Relaxed structures: C2/c Y2SiO5(20-1) on P212121 Ag2SiO3(011)

2 cells of Y2SiO5(20-1) on 2 of Ag2SiO3(011), with [112] along [100]; the film is strained by −3.0% and −4.7% in the plane and +2.5% along its normal. The learned potential PET-MAD placed the film on the substrate, for up to three pairs of terminations. DFT then relaxed up to 6 Å on each side of the interface, with the rest of the substrate held and the rest of the film rigid, and the same atoms of each slab alone.

The interface (64 Ag, 216 O, 56 Si and 48 Y atoms), relaxed in r2SCAN+rVV10:
384
Lattice="-9.102 0 0 -4.551 -12.1664 0 0 0 57.6" pbc="T T F"
Ag -9.282 -8.62 6.802
Ag -4.731 -8.62 6.802
Ag -8.815 -4.052 6.776
Ag -4.264 -4.052 6.776
O -9.399 -11.898 7.038
O -4.848 -11.898 7.038
O -8.911 -6.083 7.139
O -4.36 -6.083 7.139
O -8.118 -2.132 7.101
O -3.567 -2.132 7.101
Ag -10.976 -10.704 7.592
Ag -6.425 -10.704 7.592
Si -8.824 -0.932 7.908
Si -4.273 -0.932 7.908
Ag -6.691 -3.572 8.288
Ag -2.14 -3.572 8.288
O -12.375 -9.325 8.416
O -7.824 -9.325 8.416
O -10.653 -7.39 8.403
O -6.102 -7.39 8.403
Si -9.461 -6.289 8.631
Si -4.91 -6.289 8.631
O -5.395 -1.595 8.964
O -0.844 -1.595 8.964
O -7.696 -0.311 8.976
O -3.145 -0.311 8.976
Si -11.75 -8.136 9.341
Si -7.199 -8.136 9.341
O -10.033 -5.028 9.486
O -5.482 -5.028 9.486
O -8.361 -7.01 9.638
O -3.81 -7.01 9.638
Ag -9.226 -10.392 9.807
Ag -4.675 -10.392 9.807
Si -6.566 -0.987 9.953
Si -2.015 -0.987 9.953
Ag -8.637 -3.598 10.417
Ag -4.086 -3.598 10.417
O -11.116 -8.666 10.707
O -6.565 -8.666 10.707
O -10.45 -11.954 10.828
O -5.899 -11.954 10.828
O -7.166 -2.126 10.911
O -2.615 -2.126 10.911
Ag -6.703 -5.516 11.429
Ag -2.152 -5.516 11.429
Ag -11.824 -10.623 11.862
Ag -7.273 -10.623 11.862
Ag -9.548 -7.766 11.865
Ag -4.997 -7.766 11.865
Ag -9.004 -0.685 12.242
Ag -4.453 -0.685 12.242
O -9.516 -4.149 12.711
O -4.965 -4.149 12.711
O -8.174 -6.45 12.964
O -3.623 -6.45 12.964
O -8.688 -9.64 13.127
O -4.137 -9.64 13.127
Ag -6.38 -2.626 13.207
Ag -1.829 -2.626 13.207
Si -8.871 -5.198 13.737
Si -4.32 -5.198 13.737
Ag -11.476 -8.018 14.019
Ag -6.925 -8.018 14.019
O -10.477 -11.378 14.08
O -5.926 -11.378 14.08
O -7.754 -1.147 14.073
O -3.203 -1.147 14.073
Si -9.333 -10.25 14.462
Si -4.782 -10.25 14.462
O -7.727 -4.458 14.669
O -3.176 -4.458 14.669
O -10.002 -5.789 14.783
O -5.451 -5.789 14.783
Si -11.609 -12.163 14.99
Si -7.058 -12.163 14.99
O -12.753 -11.035 15.371
O -8.202 -11.035 15.371
O -10.03 -9.1 15.378
O -5.479 -9.1 15.378
Ag -9.2 -2.229 15.433
Ag -4.649 -2.229 15.433
Si -6.595 -5.048 15.715
Si -2.044 -5.048 15.715
Ag -8.656 -7.62 16.244
Ag -4.105 -7.62 16.244
O -6.412 -0.606 16.325
O -1.861 -0.606 16.325
O -10.45 -3.796 16.488
O -5.899 -3.796 16.488
O -7.241 -6.098 16.74
O -2.69 -6.098 16.74
Ag -11.279 -9.562 17.21
Ag -6.728 -9.562 17.21
Ag -9.548 -11.79 17.589
Ag -4.997 -11.79 17.589
Ag -7.273 -2.481 17.587
Ag -2.722 -2.481 17.587
Ag -9.004 -4.71 17.966
Ag -4.453 -4.71 17.966
O -9.516 -8.173 18.435
O -4.965 -8.173 18.435
O -12.725 -10.475 18.688
O -8.174 -10.475 18.688
Ag -10.931 -6.651 18.932
Ag -6.38 -6.651 18.932
O -8.688 -1.499 18.851
O -4.137 -1.499 18.851
Si -8.871 -9.223 19.461
Si -4.32 -9.223 19.461
Ag -11.476 -12.042 19.743
Ag -6.925 -12.042 19.743
O -7.754 -5.172 19.798
O -3.203 -5.172 19.798
O -5.926 -3.236 19.804
O -1.375 -3.236 19.804
Si -9.333 -2.109 20.186
Si -4.782 -2.109 20.186
O -7.727 -8.482 20.393
O -3.176 -8.482 20.393
O -10.002 -9.814 20.507
O -5.451 -9.814 20.507
Si -7.058 -4.021 20.714
Si -2.507 -4.021 20.714
O -8.202 -2.893 21.096
O -3.651 -2.893 21.096
O -5.479 -0.958 21.103
O -0.928 -0.958 21.103
Ag -9.2 -6.254 21.157
Ag -4.649 -6.254 21.157
Si -11.146 -9.073 21.439
Si -6.595 -9.073 21.439
Ag -13.207 -11.645 21.968
Ag -8.656 -11.645 21.968
O -6.412 -4.631 22.049
O -1.861 -4.631 22.049
O -10.45 -7.821 22.212
O -5.899 -7.821 22.212
O -11.792 -10.123 22.465
O -7.241 -10.123 22.465
Ag -6.728 -1.42 22.934
Ag -2.177 -1.42 22.934
Ag -7.273 -6.505 23.311
Ag -2.722 -6.505 23.311
Ag -9.548 -3.649 23.314
Ag -4.997 -3.649 23.314
Ag -4.361 -8.772 23.818
Ag -8.837 -8.736 23.839
O -5.214 -11.932 24.047
O -9.706 -12.102 24.056
O -8.311 -2.123 24.293
O -3.836 -2.226 24.402
O -4.634 -6.462 24.5
O -8.432 -5.316 24.54
Ag -10.912 -10.436 24.677
Ag -6.547 -10.245 24.877
Si -9.026 -0.835 24.985
Si -4.52 -0.935 25.133
Ag -2.499 -3.804 25.174
O -10.153 -7.133 25.471
Ag -6.887 -3.656 25.454
O -11.97 -8.97 25.894
Si -9.155 -5.87 25.859
O -7.865 -0.072 25.879
O -1.048 -1.484 26.003
O -3.343 -0.186 25.976
Si -4.723 -6.19 26.081
O -5.649 -1.409 26.247
O -7.657 -8.873 26.299
O -5.129 -4.664 26.42
O -10.097 -4.699 26.482
Si -11.228 -7.722 26.599
Ag -4.435 -10.16 26.821
O -3.248 -6.507 26.791
O -5.66 -7.267 26.908
Ag -9.346 -10.111 26.964
O -8.105 -6.334 27.001
Si -2.107 -0.658 26.952
Si -6.838 -0.577 27.072
Si -7.209 -7.675 27.318
Ag -8.974 -3.146 27.429
O -5.968 -11.502 27.5
Ag -3.954 -3.254 27.48
O -10.786 -11.501 27.881
O -10.522 -7.874 28.028
O -2.607 -1.7 28.081
O -7.639 -1.567 28.056
Ag -2.182 -5.313 28.428
Ag -6.505 -3.264 28.611
Ag -7.368 -10.638 28.802
Ag -4.367 -8.248 28.759
O -7.3 -8.019 28.898
O -4.109 -10.453 29.381
O -6.092 -5.055 29.639
O -9.025 -10.219 30.016
Y -11.068 -11.049 30.133
Y -9.376 -7.98 30.055
O -2.163 -4.142 30.149
Y -2.486 -1.939 30.309
O -1.138 -0.166 30.538
O -4.581 -2.889 30.565
Si -4.907 -10.906 30.697
O -11.298 -8.982 30.665
O -8.284 -6.043 30.828
O -6.457 -1.022 30.806
O -4.28 -7.281 30.854
Y -4.104 -5.002 30.913
Si -7.128 -4.901 30.878
O -10.928 -6.636 31.284
O -5.877 -9.822 31.446
O -7.925 -3.576 31.379
O -3.897 -0.676 31.417
Y -6.409 -7.591 31.524
Si -5.164 -1.69 31.521
Si -11.984 -7.84 31.552
Y -8.481 -1.362 31.666
O -12.867 -11.262 31.821
Y -8.009 -10.763 31.927
Y -10.019 -4.742 31.899
O -8.301 -8.521 32.068
O -6.133 -5.294 32.126
O -1.279 -2.484 32.091
O -9.988 -11.007 32.791
O -3.068 -4.793 32.87
O -3.198 -8.299 33.049
O -5.475 -2.253 32.996
O -6.004 -7.838 33.633
O -8.239 -1.729 33.717
Y -4.779 -9.803 33.775
Y -7.025 -3.721 33.835
O -7.13 -10.358 34.086
O -9.355 -4.271 34.084
Si -10.385 -10.865 34.326
Y -8.089 -8.291 34.302
Y -1.249 -2.219 34.313
O -9.798 -6.831 34.353
Si -3.513 -4.738 34.414
O -2.963 -0.777 34.369
O -11.968 -10.625 34.625
O -5.097 -4.496 34.671
O -5.26 -11.851 34.816
O -7.52 -5.765 34.867
Si -6.855 -11.64 35.078
O -9.685 -9.601 35.087
Y -11.43 -8.152 35.143
Si -9.116 -5.557 35.09
Y -4.604 -2.047 35.145
O -2.816 -3.504 35.199
O -10.106 -12.159 35.294
O -3.279 -6.075 35.294
Y -5.591 -6.665 35.552
Y -7.866 -0.582 35.552
O -4.413 -8.648 35.738
O -6.689 -2.565 35.738
O -7.254 -7.974 36.41
O -9.53 -1.891 36.41
O -7.296 -11.479 36.618
O -9.572 -5.395 36.618
O -11.255 -7.778 37.298
O -4.429 -1.695 37.298
Y -9.403 -11.596 37.478
Y -2.577 -5.513 37.478
O -4.696 -6.62 37.745
O -6.971 -0.536 37.745
Y -4.048 -8.788 37.924
Si -7.464 -8.403 37.936
Y -6.324 -2.705 37.924
Si -9.739 -2.32 37.936
O -4.369 -11.025 37.971
O -6.644 -4.942 37.971
O -8.522 -9.615 38.162
O -1.696 -3.532 38.162
O -11.069 -10.336 38.495
O -4.243 -4.253 38.495
Si -12.13 -11.545 38.723
Y -6.447 -11.16 38.736
O -6.125 -8.924 38.691
Si -5.304 -5.462 38.723
Y -8.723 -5.077 38.736
O -8.401 -2.841 38.691
O -8.073 -7.247 38.913
O -1.247 -1.164 38.913
Y -10.191 -8.353 39.177
Y -3.364 -2.27 39.177
O -10.617 -6.087 39.361
O -3.79 -0.004 39.361
O -3.193 -8.475 40.04
O -5.468 -2.392 40.04
O -12.338 -11.976 40.249
O -5.511 -5.893 40.249
O -6.077 -11.307 40.922
O -8.353 -5.223 40.922
Y -7.177 -7.205 41.103
Y -9.453 -1.122 41.103
O -9.492 -7.79 41.365
O -2.666 -1.707 41.365
Y -8.154 -11.823 41.544
Y -10.43 -5.74 41.544
O -9.861 -10.352 41.594
Si -3.634 -8.299 41.567
O -3.035 -4.269 41.594
Si -5.909 -2.215 41.567
O -5.228 -8.132 41.779
O -7.504 -2.049 41.779
O -7.606 -9.24 42.125
O -9.881 -3.157 42.125
Si -9.2 -9.069 42.342
O -2.975 -7.015 42.316
Si -2.374 -2.986 42.342
O -5.251 -0.932 42.316
Y -11.508 -11.629 42.367
Y -4.681 -5.546 42.367
O -12.447 -9.576 42.546
O -5.62 -3.493 42.546
Y -5.656 -10.166 42.804
Y -7.931 -4.083 42.804
O -13.58 -12.149 42.99
O -6.754 -6.066 42.99
O -7.319 -11.475 43.662
O -9.595 -5.392 43.662
O -9.637 -8.896 43.87
O -2.811 -2.813 43.87
O -11.32 -11.279 44.55
O -4.494 -5.196 44.55
Y -11.744 -9.014 44.73
Y -4.918 -2.931 44.73
O -4.761 -10.12 44.997
O -7.036 -4.037 44.997
Si -7.529 -11.904 45.188
O -6.709 -8.443 45.223
Y -6.389 -6.206 45.176
Si -9.804 -5.821 45.188
O -8.985 -2.36 45.223
Y -8.664 -0.123 45.176
O -10.863 -7.033 45.413
O -4.036 -0.949 45.413
O -4.336 -7.743 45.673
O -6.611 -1.66 45.673
Y -8.774 -8.588 45.925
O -8.452 -6.382 45.864
Y -1.947 -2.505 45.925
O -1.625 -0.299 45.864
Si -5.375 -8.956 45.98
Si -7.651 -2.873 45.98
O -8.145 -10.78 46.235
O -10.421 -4.697 46.235
Y -10.265 -11.92 46.481
Y -3.439 -5.837 46.481
O -10.675 -9.611 46.591
O -3.848 -3.528 46.591
O -12.398 -11.832 47.251
O -5.571 -5.749 47.251
O -5.63 -9.245 47.535
O -7.905 -3.162 47.535
O -8.564 -8.614 48.159
O -1.737 -2.531 48.159
O -3.122 -7.396 48.275
O -5.397 -1.313 48.275
Y -7.359 -10.527 48.525
Y -9.634 -4.444 48.525
Y -10.699 -9.086 48.618
Y -3.873 -3.003 48.618
Si -13.011 -11.558 48.707
O -5.531 -11.641 48.743
O -7.806 -5.558 48.743
Si -6.184 -5.474 48.707
O -9.589 -11.054 49.116
O -2.763 -4.971 49.116
O -12.457 -10.184 49.356
O -5.63 -4.101 49.356
Y -4.821 -8.538 49.64
Si -2.645 -6.526 49.625
Y -7.096 -2.455 49.64
Si -4.921 -0.442 49.625
O -10.128 -6.829 49.7
O -5.919 -6.697 49.732
O -3.301 -0.745 49.7
O -8.195 -0.614 49.732
Y -7.997 -7.46 49.875
Y -1.17 -1.377 49.875
O -6.817 -9.263 50.213
O -9.092 -3.18 50.213
O -3.408 -7.253 50.809
O -5.683 -1.169 50.809

The strained slab of C2/c Y2SiO5(20-1) alone (120 O, 24 Si and 48 Y atoms), relaxed in r2SCAN+rVV10:
192
Lattice="-9.102 0 0 -4.551 -12.1664 0 0 0 34.56" pbc="T T F"
O -12.954 -10.919 6.627
O -6.127 -4.836 6.627
O -9.085 -10.124 7.213
O -2.259 -4.04 7.213
Y -9.397 -7.994 7.53
Y -2.57 -1.911 7.53
O -11.441 -8.814 7.703
O -8.204 -6.097 7.734
O -4.615 -2.731 7.703
O -1.377 -0.014 7.734
Y -11.05 -10.926 7.805
Si -4.908 -10.885 7.808
Si -7.183 -4.801 7.807
Y -4.223 -4.843 7.805
O -4.274 -7.05 8.071
O -6.549 -0.967 8.071
O -5.836 -9.632 8.317
O -8.111 -3.549 8.317
O -10.799 -6.678 8.65
O -3.973 -0.595 8.65
Si -2.949 -7.715 8.72
Si -5.224 -1.631 8.72
Y -6.308 -7.418 8.806
Y -8.583 -1.335 8.806
Y -7.851 -10.722 8.896
Y -10.127 -4.639 8.896
O -13.078 -11.22 9.157
O -6.252 -5.137 9.157
O -8.219 -8.48 9.253
O -1.392 -2.397 9.253
O -9.97 -10.861 9.922
O -3.144 -4.778 9.922
O -3.229 -8.329 10.174
O -5.504 -2.245 10.174
O -5.988 -7.84 10.83
O -8.264 -1.757 10.83
Y -4.769 -9.828 10.938
Y -7.045 -3.744 10.938
O -7.112 -10.406 11.166
O -9.387 -4.323 11.166
Si -10.357 -10.853 11.482
Y -8.081 -8.352 11.49
O -9.769 -6.905 11.546
Si -3.53 -4.77 11.482
Y -1.255 -2.269 11.49
O -2.942 -0.822 11.546
O -11.944 -10.624 11.767
O -5.117 -4.541 11.767
O -5.242 -11.85 11.992
O -7.518 -5.767 11.992
Si -6.843 -11.664 12.208
Si -9.119 -5.58 12.208
O -9.666 -9.628 12.303
Y -11.429 -8.161 12.277
O -2.84 -3.545 12.303
Y -4.603 -2.078 12.277
O -10.096 -12.163 12.423
O -3.269 -6.079 12.423
Y -5.581 -6.669 12.682
Y -7.856 -0.586 12.682
O -4.403 -8.652 12.867
O -6.679 -2.569 12.867
O -7.244 -7.978 13.539
O -9.52 -1.895 13.539
O -7.286 -11.483 13.748
O -9.562 -5.399 13.748
O -11.245 -7.782 14.427
O -4.419 -1.699 14.427
Y -9.393 -11.6 14.608
Y -2.567 -5.517 14.608
O -4.686 -6.624 14.874
O -6.961 -0.54 14.874
O -4.359 -11.029 15.1
Y -4.038 -8.792 15.053
Si -7.454 -8.407 15.066
O -6.634 -4.946 15.1
Y -6.314 -2.709 15.053
Si -9.729 -2.324 15.066
O -8.512 -9.619 15.291
O -1.686 -3.536 15.291
O -11.059 -10.341 15.625
O -4.233 -4.257 15.625
O -6.115 -8.928 15.821
O -8.391 -2.845 15.821
Si -12.12 -11.549 15.852
Y -6.437 -11.164 15.866
Si -5.294 -5.466 15.852
Y -8.713 -5.081 15.866
O -8.063 -7.251 16.043
O -1.237 -1.168 16.043
Y -10.181 -8.357 16.306
Y -3.354 -2.274 16.306
O -10.607 -6.091 16.49
O -3.78 -0.008 16.49
O -3.183 -8.479 17.169
O -5.458 -2.396 17.169
O -12.328 -11.98 17.378
O -5.502 -5.897 17.378
O -6.068 -11.311 18.051
O -8.343 -5.228 18.051
Y -7.167 -7.209 18.232
Y -9.443 -1.126 18.232
O -9.483 -7.794 18.495
O -2.656 -1.711 18.495
Y -8.145 -11.827 18.673
O -9.852 -10.356 18.724
Si -3.624 -8.303 18.696
Y -10.42 -5.744 18.673
O -3.025 -4.273 18.724
Si -5.899 -2.219 18.696
O -5.219 -8.136 18.909
O -7.494 -2.053 18.909
O -7.596 -9.244 19.254
O -9.871 -3.161 19.254
O -2.965 -7.019 19.446
O -5.241 -0.936 19.446
Y -11.498 -11.633 19.496
Si -9.19 -9.073 19.471
Y -4.672 -5.55 19.496
Si -2.364 -2.99 19.471
O -12.437 -9.58 19.675
O -5.61 -3.497 19.675
Y -5.646 -10.17 19.933
Y -7.921 -4.087 19.933
O -13.571 -12.153 20.119
O -6.744 -6.07 20.119
O -7.309 -11.479 20.791
O -9.585 -5.396 20.791
O -9.627 -8.9 20.999
O -2.801 -2.817 20.999
O -11.31 -11.283 21.679
O -4.484 -5.2 21.679
Y -11.734 -9.018 21.86
Y -4.908 -2.935 21.86
O -4.751 -10.124 22.126
O -7.026 -4.041 22.126
Si -7.519 -11.908 22.317
Y -6.379 -6.21 22.305
Si -9.794 -5.825 22.317
Y -8.654 -0.127 22.305
O -6.699 -8.447 22.352
O -8.975 -2.364 22.352
O -10.853 -7.037 22.543
O -4.026 -0.953 22.543
O -4.326 -7.747 22.802
O -6.601 -1.664 22.802
O -8.442 -6.386 22.994
O -1.615 -0.303 22.994
Si -5.365 -8.96 23.11
Y -8.764 -8.592 23.055
Si -7.641 -2.877 23.11
Y -1.937 -2.509 23.055
O -8.135 -10.784 23.364
O -10.411 -4.701 23.364
Y -10.255 -11.924 23.61
Y -3.429 -5.841 23.61
O -10.665 -9.615 23.72
O -3.838 -3.532 23.72
O -12.388 -11.836 24.381
O -5.561 -5.753 24.381
O -5.62 -9.249 24.665
O -7.896 -3.166 24.665
O -8.554 -8.618 25.288
O -1.728 -2.535 25.288
O -3.112 -7.4 25.405
O -5.387 -1.317 25.405
Y -7.349 -10.531 25.654
Y -10.689 -9.09 25.748
Y -9.624 -4.448 25.654
Y -3.863 -3.007 25.748
Si -13.001 -11.562 25.837
Si -6.174 -5.478 25.837
O -5.521 -11.645 25.872
O -7.796 -5.562 25.872
O -9.579 -11.058 26.246
O -2.753 -4.975 26.246
O -12.447 -10.188 26.485
O -5.621 -4.105 26.485
Y -4.811 -8.542 26.77
O -10.118 -6.832 26.83
Si -2.635 -6.53 26.755
Y -7.086 -2.459 26.77
O -3.292 -0.749 26.83
Si -4.911 -0.446 26.755
O -5.909 -6.701 26.861
O -8.185 -0.618 26.861
Y -7.987 -7.465 27.004
Y -1.16 -1.381 27.004
O -6.807 -9.267 27.342
O -9.082 -3.184 27.342
O -3.398 -7.257 27.938
O -5.673 -1.173 27.938
